Relaxed surfaces of SiCu2Se2S (Cc)

Miller indices refer to the conventional cell with roughly a = 6.6 Å, b = 11.7 Å, c = 6.5 Å, beta = 107.7°. A slab's termination, or an adsorbate's site, needn't be the most stable one. Unless it was free, the lattice is the bulk crystal's, which may come from another functional.

A (010) slab with H added as an adsorbate (8 Cu, 1 H, 4 S, 8 Se and 4 Si atoms, net moment 0.6 μB), relaxed in r2SCAN with the first 12 atoms held:
25
Lattice="6.4864 0 0 -2.0676 6.2223 0 0 0 24.0139" pbc="T T F"
S 3.273 2.183 5.631
Se -1.348 5.308 5.764
Cu 2.67 0.2 6.51
Si 4.828 3.239 6.552
Cu 2.43 3.01 7.543
Se 0.007 2.329 7.76
Se 2.156 5.389 7.985
Cu -1.991 6.137 7.958
Cu 5.366 3.12 9.745
Se 3.124 2.227 9.77
Si 1.162 6.202 9.823
S -0.971 5.397 9.92
S 2.238 5.429 11.635
Se -0.137 2.231 11.746
Cu 2.08 3.145 11.741
Si 4.386 6.198 11.697
Se -1.139 5.33 13.564
Se 3.106 2.276 13.678
Cu 1.149 6.101 13.672
Cu 5.379 2.916 13.899
Cu 5.956 0.237 15.088
Si 2.002 2.994 15.575
S -0.02 2.308 15.744
Se 1.954 5.278 15.752
H 2.786 2.445 16.704

A (010) slab with H added as an adsorbate (8 Cu, 1 H, 4 S, 8 Se and 4 Si atoms, net moment 0.2 μB), relaxed in r2SCAN with the first 12 atoms held:
25
Lattice="6.4864 0 0 -2.0676 6.2223 0 0 0 24.0139" pbc="T T F"
S 3.273 2.183 5.631
Se -1.348 5.308 5.764
Cu 2.67 0.2 6.51
Si 4.828 3.239 6.552
Cu 2.43 3.01 7.543
Se 0.007 2.329 7.76
Se 2.156 5.389 7.985
Cu -1.991 6.137 7.958
Cu 5.366 3.12 9.745
Se 3.124 2.227 9.77
Si 1.162 6.202 9.823
S -0.971 5.397 9.92
S 2.264 5.388 11.559
Si 4.322 6.215 11.684
Se -0.192 2.252 11.781
Cu 2.093 3.022 11.75
H 0.938 4.18 13.705
Se -1.459 5.39 13.683
Se 2.984 2.239 13.829
Cu 5.228 2.915 13.947
Cu 2.68 0.067 14.609
Si 1.409 3.544 14.956
Cu 5.645 0.448 15.106
S -0.171 2.462 15.886
Se 1.977 5.322 16.273

A (010) slab (8 Cu, 4 S, 8 Se and 4 Si atoms), relaxed in r2SCAN with the first 12 atoms held:
24
Lattice="6.4864 0 0 -2.0676 6.2223 0 0 0 24.0139" pbc="T T F"
S 3.273 2.183 5.631
Se -1.348 5.308 5.764
Cu 2.67 0.2 6.51
Si 4.828 3.239 6.552
Cu 2.43 3.01 7.543
Se 0.007 2.329 7.76
Se 2.156 5.389 7.985
Cu -1.991 6.137 7.958
Cu 5.366 3.12 9.745
Se 3.124 2.227 9.77
Si 1.162 6.202 9.823
S -0.971 5.397 9.92
S 2.266 5.417 11.628
Se -0.123 2.225 11.744
Si 4.404 6.196 11.687
Cu 2.134 3.105 11.8
Se -1.083 5.396 13.532
Cu 1.258 6.157 13.594
Se 3.265 2.338 13.777
Cu -0.793 3.025 13.981
Cu 5.893 0.195 14.981
Si 1.584 3.238 14.969
Se 1.899 5.301 15.768
S 0.032 2.166 15.882

A (010) slab (8 Cu, 4 S, 8 Se and 4 Si atoms), relaxed in HSE06+D4 with the first 12 atoms held:
24
Lattice="6.4864 0 0 -2.0676 6.2223 0 0 0 24.0139" pbc="T T F"
S 3.273 2.183 5.631
Se -1.348 5.308 5.764
Cu 2.67 0.2 6.51
Si 4.828 3.239 6.552
Cu 2.43 3.01 7.543
Se 0.007 2.329 7.76
Se 2.156 5.389 7.985
Cu -1.991 6.137 7.958
Cu 5.366 3.12 9.745
Se 3.124 2.227 9.77
Si 1.162 6.202 9.823
S -0.971 5.397 9.92
S 2.273 5.43 11.591
Se -0.136 2.204 11.729
Si 4.397 6.202 11.652
Cu 2.109 3.107 11.757
Se -1.145 5.352 13.478
Cu 1.156 6.085 13.525
Se 3.181 2.288 13.747
Cu -0.98 2.963 13.887
Cu 5.983 0.28 14.982
Si 1.67 3.277 15.023
Se 1.939 5.351 15.723
S 0.028 2.316 15.823

A (010) slab with H added as an adsorbate (8 Cu, 1 H, 4 S, 8 Se and 4 Si atoms, net moment 1 μB), relaxed in HSE06+D4 with the first 12 atoms held:
25
Lattice="6.4864 0 0 -2.0676 6.2223 0 0 0 24.0139" pbc="T T F"
S 3.273 2.183 5.631
Se -1.348 5.308 5.764
Cu 2.67 0.2 6.51
Si 4.828 3.239 6.552
Cu 2.43 3.01 7.543
Se 0.007 2.329 7.76
Se 2.156 5.389 7.985
Cu -1.991 6.137 7.958
Cu 5.366 3.12 9.745
Se 3.124 2.227 9.77
Si 1.162 6.202 9.823
S -0.971 5.397 9.92
Si 6.453 0.001 11.647
S 2.272 5.429 11.583
Se -0.109 2.222 11.719
Cu 2.121 3.134 11.751
Se -1.178 5.352 13.517
Cu 1.127 6.058 13.534
Se 3.197 2.244 13.659
Cu 5.456 2.944 13.867
Cu 6.037 0.287 15.141
Si 2.134 2.964 15.52
Se 2.054 5.246 15.589
S 0.109 2.357 15.713
H 2.906 2.467 16.682
